Relaxed structures from a DFT study of interstitial O near the interface of amorphous HfO2 on amorphous InGaZnO4

They can include metastable forms and reference structures, such as a clean host or a free molecule. Learned potentials proposed many of the starting structures, and made any amorphous part.

A periodic cell (Ga20Hf40In20O161Zn20, charge +2), relaxed in r2SCAN:
261
Lattice="11 0 0 0 11 0 0 0 26.3517" pbc="T T T"
O 7.832 1.015 0.095
O 6.034 8.392 0.126
In 1.711 9.308 0.224
O 4.379 5.709 0.438
O 5.167 0.092 0.459
Ga 0.873 4.347 0.719
O 3.422 8.258 0.67
In 9.502 2.19 0.879
O 10.368 5.598 0.891
Zn 5.203 2.039 0.989
O 0.197 7.966 1.122
Zn 6.971 7.521 1.617
O 7.592 9.779 1.567
O 7.167 5.435 1.708
In 4.815 9.565 1.807
In 9.699 9.582 1.847
O 0.75 10.299 1.848
In 1.871 1.055 1.891
Zn 7.237 0.611 2.034
O 0.754 2.861 1.994
O 1.842 5.378 1.991
O 3.648 2.164 2.191
Ga 8.991 5.516 2.237
In 3.64 6.598 2.229
O 6.632 2.431 2.33
O 8.773 7.468 2.288
Ga 0.652 6.784 2.476
O 9.23 0.852 2.624
O 9.216 3.668 2.648
O 5.35 7.763 2.8
O 3.209 10.461 2.84
Zn 2.934 3.777 2.911
Zn 6.195 4.212 2.934
O 1.985 7.839 3.136
O 5.86 10.905 3.364
O 4.501 4.869 3.472
O 10.444 5.95 3.636
Ga 1.623 9.63 3.57
Zn 4.224 0.959 3.705
In 0.097 3.863 3.792
Zn 8.16 2.458 3.861
O 10.307 9.306 3.917
O 1.221 0.635 4.08
O 7.647 6.007 4.532
In 9.108 7.619 4.517
In 10.191 0.388 4.579
O 1.982 4.002 4.604
In 5.773 7.203 4.777
Ga 6.842 10.4 4.812
O 3.657 6.802 4.945
O 6.761 3.29 5.009
O 7.281 8.674 4.976
O 8.166 0.701 5.211
O 10.186 2.649 5.191
O 3.74 1.766 5.381
O 2.056 9.446 5.434
In 3.64 4.794 5.577
Ga 7.255 4.826 5.89
In 2.014 0.656 6.069
Zn 5.437 2.172 6.051
Ga 2.972 8.001 6.105
O 5.967 0.099 6.298
O 5.627 5.604 6.332
O 9.903 7.533 6.47
O 10.959 10.771 6.482
O 4.744 8.457 6.695
Zn 0.371 8.821 6.739
Ga 10.635 3.075 6.933
Ga 7.747 0.976 7.068
O 0.085 4.78 7.432
O 8.349 4.874 7.373
O 1.807 7.45 7.4
Ga 4.862 10.142 7.412
O 1 1.942 7.605
O 3.284 4.516 7.619
Ga 9.758 6.098 7.564
O 6.468 2.237 7.701
Zn 5.516 6.956 7.747
O 3.151 10.773 7.682
O 9.193 2.172 7.755
Zn 1.748 5.637 8.11
O 8.471 10.596 8.051
In 10.403 0.42 8.433
O 7.21 7.243 8.647
O 0.564 9.549 8.805
In 7.818 3.454 8.921
O 5.79 10.405 8.98
Zn 2.045 2.28 9.146
In 7.643 9.137 9.213
Ga 2.341 10.002 9.186
Ga 4.203 4.536 9.307
O 4.55 6.443 9.327
O 10.22 6.672 9.308
Zn 5.524 1.443 9.405
O 3.953 2.654 9.548
O 3.663 8.89 9.809
O 6.126 4.447 10.002
Ga 10.878 8.32 10.025
O 2.454 5.409 10.151
O 2.151 0.433 10.277
O 7.179 1.926 10.295
O 10.101 0.962 10.408
In 6.402 6.545 10.534
O 8.997 3.969 10.605
Ga 3.168 7.193 10.589
O 9.279 9.062 10.601
Ga 5.023 9.845 10.711
Ga 9.665 5.678 10.78
O 1.405 2.741 10.947
O 1.327 7.811 11.01
O 6.459 8.739 11.051
O 5.043 0.58 11.255
In 8.338 0.613 11.375
Zn 0.644 0.561 11.536
In 3.393 1.786 11.564
Ga 1.765 4.398 11.639
O 8.24 6.47 11.619
Zn 6.855 3.344 11.709
O 0.029 5.166 11.896
O 4.66 6.757 11.943
O 3.588 3.882 12.095
O 3.051 8.824 12.255
In 9.929 3.202 12.429
In 8.728 8.483 12.616
O 0.236 9.917 12.553
O 4.17 9.479 12.738
O 8.04 2.162 12.877
Ga 4.517 5.189 12.887
Ga 1.146 8.346 12.944
O 8.06 10.49 13.05
O 6.256 4.529 13.137
O 10.93 1.569 13.191
Zn 5.56 8.096 13.314
O 2.769 0.957 13.378
O 10.476 7.471 13.37
O 2.052 6.696 13.504
O 1.317 3.955 13.556
Zn 7.825 5.798 13.669
O 7.287 7.64 13.821
O 9.436 4.591 13.969
Hf 0.262 5.705 14.127
Zn 10.512 10.759 14.052
Hf 1.562 2.178 14.438
Zn 3.185 10.342 14.381
Hf 7.595 0.964 14.648
O 4.278 5.496 14.709
O 1.854 8.88 14.823
O 5.809 2.268 15.055
O 4.702 8.243 15.096
Hf 3 7.098 15.312
Hf 5.711 4.238 15.378
O 9.185 10.953 15.407
O 0.861 0.318 15.595
O 7.358 5.253 15.644
O 8.596 2.387 15.747
O 3.023 2.632 15.819
O 6.319 10.854 15.753
O 0.273 2.829 15.886
O 1.668 5.589 15.86
O 10.224 6.031 15.885
Hf 9.166 4.324 16.188
O 3.766 10.619 16.183
Hf 4.656 1.335 16.525
Hf 10.182 1.246 16.656
Hf 5.696 9.13 16.688
Hf 1.157 9.639 16.799
O 7.382 8.117 16.957
O 2.303 7.818 17.151
O 10.697 8.212 17.181
O 5.411 4.259 17.311
Hf 1.812 3.373 17.426
Hf 0.566 6.374 17.459
O 10.848 4.305 17.637
O 4.929 7.399 17.739
O 8.267 4.676 17.948
O 10.449 10.585 17.856
O 5.877 1.472 18.075
Hf 6.686 6.152 18.098
Hf 8.94 8.768 18.157
O 9.33 1.997 18.335
O 3.482 2.315 18.271
O 2.239 10.228 18.316
O 1.032 1.882 18.447
O 2.078 5.145 18.562
O 5.123 9.861 18.578
O 7.942 10.44 18.635
Hf 3.495 8.49 18.997
Hf 5.215 3.244 19.163
O 8.048 7.191 19.19
Hf 9.778 3.824 19.314
O 10.548 6.087 19.323
Hf 2.531 0.838 19.634
Hf 9.586 0.448 19.669
O 5.766 5.35 19.654
O 1.616 7.768 19.698
Hf 6.267 0.219 19.788
O 9.919 8.86 20.002
O 6.82 2.539 20.191
O 4.531 1.265 20.37
Hf 1.351 5.755 20.384
O 8.58 4.813 20.544
O 0.453 0.179 20.585
O 4.232 7.603 20.64
O 2.946 9.934 20.601
O 0.417 3.995 20.683
O 9.625 2.241 20.801
O 4.139 3.835 20.781
Hf 9.224 6.726 20.897
O 8.056 0.193 20.988
Hf 0.744 9.124 21.039
O 2.234 1.985 21.334
O 5.947 9.903 21.472
Hf 4.644 5.724 21.571
Hf 7.539 3.537 21.76
O 0.126 7.002 21.762
Hf 0.349 2.225 21.868
O 7.862 7.82 21.877
O 2.524 5.932 21.989
Hf 4.131 9.217 22.241
Hf 4.09 2.326 22.296
O 6.476 5.196 22.273
Hf 7.862 9.773 22.423
O 2.034 8.684 22.598
O 10.031 9.554 22.578
O 3.987 0.217 22.829
O 6.126 2.42 22.889
O 8.918 5.613 22.875
O 5.05 7.37 23.091
O 4.116 4.282 23.194
O 8.668 2.883 23.317
O 0.582 0.803 23.451
O 0.37 3.39 23.511
Hf 1.495 6.955 23.451
Hf 7.221 6.701 23.552
O 8.475 0.09 24.056
O 7.219 8.733 24.138
O 3.23 2.119 24.279
Hf 9.661 4.411 24.372
Hf 10.375 10.415 24.383
O 3.923 9.258 24.509
O 6.085 0.288 24.558
Hf 7.245 1.998 24.594
O 0.06 6.019 24.607
O 2.924 6.33 24.714
Hf 4.084 0.238 24.853
O 5.851 5.811 24.882
O 0.572 8.626 24.889
Hf 1.172 2.066 24.995
Hf 3.979 4.335 25.153
O 8.449 6.317 25.28
Hf 4.548 7.415 25.306
O 5.549 3.05 25.712
O 8.222 3.572 25.683
Hf 7.237 10.008 25.779
O 10.754 0.818 25.924
O 10.739 3.353 25.928
Hf 10.122 7.263 25.881
O 9.267 9.246 25.941
O 2.25 3.681 26.01
O 2.352 0.383 26.105
Zn 6.846 4.851 26.253

A periodic cell (Ga20Hf40In20O161Zn20, charge +2), relaxed in r2SCAN:
261
Lattice="11 0 0 0 11 0 0 0 26.3517" pbc="T T T"
O 7.859 1.014 0.086
O 6.064 8.388 0.118
In 1.733 9.307 0.221
O 4.396 5.706 0.441
O 5.193 0.086 0.461
Ga 0.895 4.343 0.719
O 3.446 8.258 0.671
In 9.526 2.183 0.879
O 10.398 5.604 0.897
Zn 5.234 2.035 0.985
O 0.214 7.971 1.118
Zn 6.991 7.506 1.607
O 7.615 9.778 1.561
O 7.187 5.421 1.707
In 4.843 9.561 1.811
In 9.72 9.58 1.843
O 0.777 10.294 1.849
In 1.9 1.049 1.899
Zn 7.263 0.606 2.035
O 0.781 2.852 1.99
O 1.861 5.368 1.995
O 3.678 2.159 2.191
Ga 9.011 5.513 2.232
In 3.657 6.594 2.228
O 6.662 2.424 2.327
O 8.791 7.463 2.287
Ga 0.666 6.777 2.466
O 9.258 0.842 2.617
O 9.242 3.664 2.635
O 5.373 7.755 2.793
O 3.236 10.453 2.844
Zn 2.962 3.771 2.911
Zn 6.217 4.2 2.941
O 2.005 7.826 3.127
O 5.888 10.897 3.367
O 4.524 4.87 3.477
O 10.461 5.946 3.636
Ga 1.649 9.615 3.565
Zn 4.256 0.954 3.704
In 0.123 3.862 3.782
Zn 8.199 2.453 3.863
O 10.333 9.297 3.91
O 1.246 0.624 4.081
O 7.666 6.007 4.541
In 9.133 7.617 4.518
In 10.217 0.376 4.573
O 2.004 3.997 4.601
In 5.796 7.196 4.77
Ga 6.868 10.396 4.821
O 6.788 3.29 4.995
O 3.685 6.807 4.958
O 7.305 8.668 4.973
O 8.196 0.697 5.206
O 10.193 2.644 5.167
O 3.766 1.761 5.378
O 2.085 9.429 5.426
In 3.652 4.797 5.577
Ga 7.274 4.818 5.89
Zn 5.461 2.171 6.047
In 2.054 0.628 6.062
Ga 3.021 8.012 6.13
O 5.999 0.104 6.304
O 5.644 5.586 6.345
O 9.936 7.536 6.472
O 10.993 10.741 6.473
O 4.794 8.464 6.696
Zn 0.423 8.803 6.744
Ga 10.656 3.069 6.907
Ga 7.768 0.99 7.063
O 0.099 4.778 7.401
O 8.357 4.903 7.385
O 1.842 7.445 7.408
Ga 4.918 10.14 7.447
O 1.032 1.945 7.558
O 3.266 4.466 7.617
Ga 9.787 6.104 7.566
O 9.219 2.18 7.741
O 6.496 2.26 7.687
Zn 5.615 6.979 7.723
O 3.183 10.721 7.664
O 8.485 10.593 8.029
Zn 1.745 5.632 8.116
In 10.428 0.396 8.39
O 7.242 7.283 8.697
O 0.643 9.563 8.849
In 7.836 3.479 8.914
Zn 2.187 2.422 8.988
O 5.777 10.408 9.032
Ga 2.412 10.07 9.242
Ga 4.254 4.59 9.263
O 4.541 6.49 9.253
O 10.295 6.654 9.318
In 7.62 9.205 9.251
Zn 5.546 1.391 9.4
O 4.039 2.732 9.558
O 6.135 4.52 10.005
Ga 10.943 8.312 10.028
O 3.632 8.953 10.031
O 2.246 0.643 10.125
O 2.42 5.449 10.114
O 10.041 0.905 10.341
O 7.183 1.998 10.277
Ga 3.184 7.173 10.534
O 9.02 3.969 10.613
In 6.353 6.623 10.562
O 9.34 9.007 10.612
O 1.397 2.886 10.804
Ga 9.639 5.696 10.776
O 1.393 7.878 11.103
O 6.547 8.808 11.089
Ga 4.962 9.86 11.084
O 5.105 0.688 11.279
Zn 0.663 1.133 11.3
In 8.285 0.676 11.362
In 3.466 1.911 11.545
O 8.19 6.427 11.63
Zn 6.745 3.384 11.689
Ga 1.699 4.485 11.658
O 10.979 5.229 11.939
O 4.564 6.784 11.889
O 3.473 3.969 12.156
O 1.316 10.504 12.222
In 9.768 3.281 12.527
In 8.563 8.408 12.526
O 0.216 9.808 12.661
O 4.313 9.487 12.79
O 7.866 2.154 12.913
Ga 4.457 5.265 12.908
Ga 1.105 8.113 12.973
O 8.227 10.491 13.019
O 10.754 1.571 13.105
O 6.179 4.543 13.16
O 2.804 1.181 13.374
O 2.045 6.532 13.442
O 10.393 7.45 13.404
Zn 5.518 8.278 13.525
O 1.099 3.862 13.594
Zn 7.719 5.808 13.778
O 7.215 7.642 13.861
Zn 10.097 10.87 13.923
O 9.333 4.621 14.043
Zn 3.242 10.355 14.084
Hf 0.195 5.672 14.189
Hf 1.407 2.093 14.486
O 1.875 8.797 14.638
Hf 7.328 1.02 14.677
O 4.257 5.516 14.743
O 5.589 2.263 15.101
Hf 2.989 7.113 15.291
O 4.698 8.206 15.336
O 0.558 0.272 15.406
Hf 5.652 4.241 15.436
O 8.837 10.912 15.449
O 8.345 2.395 15.744
O 7.31 5.235 15.739
O 5.991 10.827 15.717
O 2.816 2.62 15.872
O 0.032 2.773 15.931
O 1.619 5.647 15.855
O 10.167 6.012 15.954
O 3.216 10.754 16.003
Hf 9.154 4.272 16.256
Hf 4.451 1.243 16.531
Hf 9.934 1.156 16.591
Hf 1.288 9.751 16.69
Hf 5.836 9.029 16.789
O 7.503 8.024 16.938
O 2.377 7.874 17.117
O 10.79 8.267 17.126
O 5.336 4.286 17.356
Hf 1.732 3.359 17.507
Hf 0.579 6.424 17.476
O 10.857 4.332 17.673
O 10.487 10.621 17.804
O 5.066 7.405 17.912
O 5.81 1.464 18.024
O 8.277 4.602 18.013
Hf 9.026 8.746 18.14
Hf 6.739 6.108 18.157
O 9.295 1.975 18.317
O 3.434 2.266 18.272
O 2.221 10.274 18.332
O 5.065 9.928 18.503
O 7.938 10.394 18.54
O 2.095 5.147 18.567
O 0.989 1.995 18.694
Hf 3.521 8.496 19.009
Hf 5.19 3.206 19.152
O 8.114 7.18 19.211
Hf 9.82 3.761 19.335
O 10.572 6.127 19.336
Hf 6.293 0.249 19.74
Hf 9.665 0.399 19.653
Hf 2.529 0.836 19.688
O 5.831 5.288 19.713
O 1.643 7.763 19.673
O 9.971 8.981 19.965
O 6.816 2.481 20.159
O 4.536 1.259 20.372
Hf 1.374 5.759 20.391
O 0.509 0.167 20.624
O 8.633 4.762 20.579
O 2.972 9.912 20.605
O 0.412 4.029 20.743
O 4.249 7.593 20.655
O 9.675 2.183 20.781
O 4.143 3.822 20.786
O 8.09 0.159 20.914
Hf 9.248 6.676 20.931
Hf 0.789 9.117 21.038
O 2.257 1.991 21.391
O 5.966 9.916 21.436
Hf 4.671 5.711 21.581
Hf 7.505 3.514 21.732
O 0.155 7.031 21.756
Hf 0.369 2.224 21.881
O 7.886 7.822 21.86
O 2.545 5.932 21.995
Hf 4.17 9.209 22.245
Hf 4.105 2.321 22.311
O 6.509 5.189 22.295
Hf 7.886 9.774 22.389
O 2.072 8.683 22.607
O 10.047 9.555 22.574
O 4.009 0.209 22.834
O 6.142 2.398 22.884
O 8.964 5.671 22.889
O 5.085 7.37 23.095
O 4.146 4.279 23.201
O 8.677 2.912 23.272
O 0.603 0.804 23.461
O 0.385 3.386 23.527
Hf 1.522 6.958 23.458
Hf 7.247 6.716 23.561
O 8.496 0.116 24.027
O 7.25 8.751 24.119
O 3.258 2.115 24.293
Hf 9.688 4.41 24.357
Hf 10.388 10.415 24.375
O 3.954 9.253 24.513
O 6.107 0.291 24.561
Hf 7.283 1.989 24.579
O 0.085 6.018 24.61
O 2.948 6.328 24.715
Hf 4.108 0.232 24.858
O 5.877 5.814 24.889
O 0.594 8.626 24.885
Hf 1.194 2.061 25.007
Hf 4.005 4.332 25.161
O 8.464 6.323 25.295
Hf 4.57 7.41 25.314
O 5.58 3.053 25.715
O 8.251 3.566 25.656
Hf 7.256 10.009 25.775
O 10.773 0.815 25.927
O 10.756 3.356 25.931
Hf 10.142 7.264 25.877
O 9.286 9.251 25.929
O 2.272 3.679 26.011
O 2.374 0.38 26.108
Zn 6.874 4.837 26.249

A periodic cell (Ga20Hf40In20O161Zn20, charge +2), relaxed in r2SCAN:
261
Lattice="11 0 0 0 11 0 0 0 26.3517" pbc="T T T"
O 7.856 1.018 0.087
O 6.052 8.389 0.135
In 1.723 9.301 0.226
O 4.393 5.701 0.441
O 5.178 0.088 0.474
Ga 0.893 4.323 0.719
O 3.442 8.261 0.661
In 9.53 2.18 0.87
O 10.409 5.607 0.896
Zn 5.217 2.038 0.989
O 0.188 7.979 1.118
Zn 6.954 7.482 1.621
O 7.607 9.786 1.564
O 7.174 5.415 1.697
In 4.829 9.557 1.822
In 9.698 9.574 1.847
In 1.897 1.036 1.904
O 0.763 10.287 1.866
Zn 7.245 0.618 2.021
O 0.755 2.828 1.986
O 1.847 5.335 2.009
O 3.667 2.143 2.21
Ga 9 5.506 2.204
In 3.64 6.582 2.209
O 6.638 2.439 2.334
O 8.769 7.453 2.273
Ga 0.647 6.756 2.441
O 9.244 0.862 2.613
O 9.234 3.668 2.624
O 5.338 7.746 2.82
Zn 2.958 3.761 2.924
Zn 6.195 4.221 2.942
O 3.226 10.422 2.899
O 2.002 7.807 3.07
O 5.881 10.905 3.362
O 4.502 4.878 3.49
O 10.444 5.948 3.627
Ga 1.609 9.581 3.552
Zn 4.247 0.945 3.725
Zn 8.162 2.476 3.836
In 0.111 3.873 3.772
O 10.272 9.32 3.933
O 1.252 0.62 4.088
In 10.206 0.44 4.539
O 7.612 6.007 4.546
In 9.083 7.595 4.482
O 1.987 3.941 4.615
In 5.736 7.198 4.805
Ga 6.891 10.4 4.793
O 6.782 3.291 5.005
O 3.582 6.757 5.013
O 7.287 8.666 4.955
O 8.199 0.715 5.208
O 10.193 2.693 5.191
O 3.768 1.775 5.402
O 1.823 9.257 5.416
In 3.629 4.746 5.601
Ga 7.254 4.822 5.905
Zn 5.486 2.16 6.041
In 2.011 0.713 6.06
Ga 2.974 8.026 6.131
O 6.012 0.111 6.269
O 5.606 5.559 6.353
O 9.929 7.496 6.434
O 10.944 10.897 6.474
O 4.82 8.421 6.604
Zn 0.167 8.949 6.572
Ga 10.668 3.119 6.928
Ga 7.805 0.991 7.07
Ga 4.925 10.115 7.348
O 0.121 4.842 7.437
O 8.355 4.887 7.388
O 3.119 10.452 7.395
O 1.055 2.01 7.574
O 3.239 4.45 7.646
Ga 9.751 6.118 7.599
O 6.505 2.236 7.694
O 2.118 7.618 7.735
O 9.249 2.197 7.777
Zn 5.516 6.94 7.751
O 8.481 10.625 8.102
Zn 1.771 5.661 8.202
In 10.453 0.429 8.475
O 7.173 7.283 8.676
O 0.408 9.427 8.691
Ga 2.312 9.375 8.742
In 7.827 3.443 8.926
O 5.681 10.381 8.973
Zn 2.147 2.375 9.068
Ga 4.269 4.488 9.271
O 4.514 6.369 9.296
In 7.517 9.212 9.253
Zn 5.553 1.338 9.413
O 10.19 6.668 9.354
O 2.179 0.233 9.551
O 4.01 2.637 9.579
O 3.597 8.794 9.935
O 6.141 4.447 10.014
Ga 10.807 8.343 10.071
O 2.356 5.362 10.166
O 7.209 1.894 10.271
O 10.181 0.946 10.447
O 8.95 3.952 10.649
In 6.329 6.599 10.559
Ga 3.121 7.081 10.593
O 9.213 9.095 10.631
Ga 9.604 5.67 10.809
O 2.314 0.052 10.922
O 1.507 2.606 10.931
Ga 4.798 9.794 11.025
O 1.32 7.907 11.053
O 6.412 8.776 11.064
O 5.055 0.616 11.251
In 8.374 0.609 11.364
O 8.168 6.45 11.636
Zn 0.651 0.702 11.711
In 3.501 1.876 11.675
Zn 6.803 3.354 11.684
Ga 1.687 4.322 11.667
O 10.975 5.131 11.907
O 4.537 6.751 11.905
O 3.514 3.931 12.154
In 9.768 3.241 12.538
In 8.561 8.443 12.575
O 0.246 9.982 12.601
O 4.174 9.426 12.75
O 7.896 2.144 12.888
Ga 4.48 5.234 12.915
Ga 1.047 8.341 12.945
O 8.11 10.502 13.056
O 10.748 1.579 13.236
O 6.199 4.527 13.152
O 10.383 7.485 13.34
O 2.679 1.05 13.402
O 1.998 6.704 13.432
Zn 5.479 8.27 13.435
O 1.185 3.903 13.59
Zn 7.721 5.815 13.756
O 7.17 7.644 13.849
O 9.359 4.64 14.018
Zn 10.223 10.699 14.012
Hf 0.226 5.728 14.135
Zn 3.268 10.309 14.174
Hf 1.435 2.128 14.527
Hf 7.402 0.979 14.649
O 4.252 5.521 14.734
O 1.829 8.867 14.728
O 5.638 2.261 15.069
Hf 2.976 7.148 15.26
O 4.692 8.239 15.284
Hf 5.66 4.238 15.421
O 8.934 10.888 15.444
O 0.647 0.331 15.531
O 8.416 2.378 15.72
O 7.323 5.229 15.714
O 6.063 10.837 15.724
O 1.635 5.671 15.82
O 2.873 2.646 15.877
O 0.064 2.817 15.939
O 10.197 6.031 15.917
O 3.325 10.739 16.074
Hf 9.185 4.287 16.219
Hf 4.512 1.264 16.531
Hf 9.984 1.173 16.602
Hf 1.295 9.747 16.725
Hf 5.826 9.035 16.76
O 7.511 8.066 16.927
O 2.392 7.865 17.128
O 10.796 8.273 17.139
O 5.361 4.259 17.345
Hf 1.765 3.368 17.515
Hf 0.599 6.429 17.453
O 10.883 4.352 17.661
O 10.473 10.617 17.845
O 5.071 7.398 17.879
O 5.836 1.457 18.043
O 8.302 4.626 17.981
Hf 6.745 6.11 18.145
Hf 9.032 8.767 18.144
O 9.317 2.002 18.319
O 3.458 2.27 18.282
O 2.241 10.262 18.361
O 5.101 9.907 18.521
O 2.116 5.157 18.56
O 7.958 10.418 18.58
O 1.011 1.988 18.676
Hf 3.537 8.495 19.006
Hf 5.209 3.209 19.158
O 8.107 7.189 19.195
Hf 9.826 3.8 19.323
O 10.584 6.122 19.324
Hf 9.649 0.439 19.659
Hf 2.545 0.838 19.69
O 5.833 5.29 19.697
O 1.655 7.769 19.68
Hf 6.301 0.239 19.756
O 9.969 8.902 19.99
O 6.832 2.488 20.166
O 4.548 1.259 20.381
Hf 1.385 5.767 20.383
O 0.49 0.169 20.624
O 8.628 4.793 20.561
O 2.981 9.915 20.619
O 0.431 4.03 20.728
O 4.261 7.589 20.651
O 9.662 2.224 20.786
O 4.152 3.821 20.787
O 8.097 0.17 20.945
Hf 9.257 6.714 20.909
Hf 0.792 9.117 21.037
O 2.262 1.986 21.394
O 5.972 9.912 21.447
Hf 4.678 5.708 21.578
Hf 7.541 3.516 21.729
O 0.165 7.023 21.756
Hf 0.372 2.236 21.876
O 7.88 7.822 21.863
O 2.554 5.928 21.993
Hf 4.171 9.209 22.247
Hf 4.117 2.32 22.314
O 6.514 5.181 22.29
Hf 7.886 9.772 22.403
O 2.071 8.682 22.61
O 10.043 9.546 22.583
O 4.018 0.21 22.838
O 6.157 2.403 22.883
O 8.967 5.66 22.876
O 5.085 7.362 23.092
O 4.15 4.275 23.203
O 8.696 2.902 23.279
O 0.598 0.806 23.458
O 0.4 3.392 23.523
Hf 1.528 6.952 23.451
Hf 7.249 6.705 23.553
O 8.494 0.114 24.035
O 7.243 8.742 24.131
O 3.258 2.108 24.297
Hf 9.688 4.416 24.354
Hf 10.388 10.416 24.375
O 3.96 9.25 24.508
O 6.105 0.291 24.572
Hf 7.291 1.983 24.576
O 0.091 6.02 24.607
O 2.952 6.324 24.715
Hf 4.108 0.228 24.863
O 5.882 5.817 24.889
O 0.591 8.629 24.886
Hf 1.195 2.059 25
Hf 4 4.334 25.162
O 8.476 6.311 25.282
Hf 4.576 7.41 25.307
O 5.575 3.058 25.723
O 8.251 3.565 25.654
Hf 7.251 10.004 25.783
O 10.779 0.812 25.929
O 10.756 3.355 25.922
Hf 10.139 7.27 25.865
O 9.28 9.252 25.927
O 2.275 3.668 26.017
O 2.373 0.369 26.121
Zn 6.854 4.811 26.245
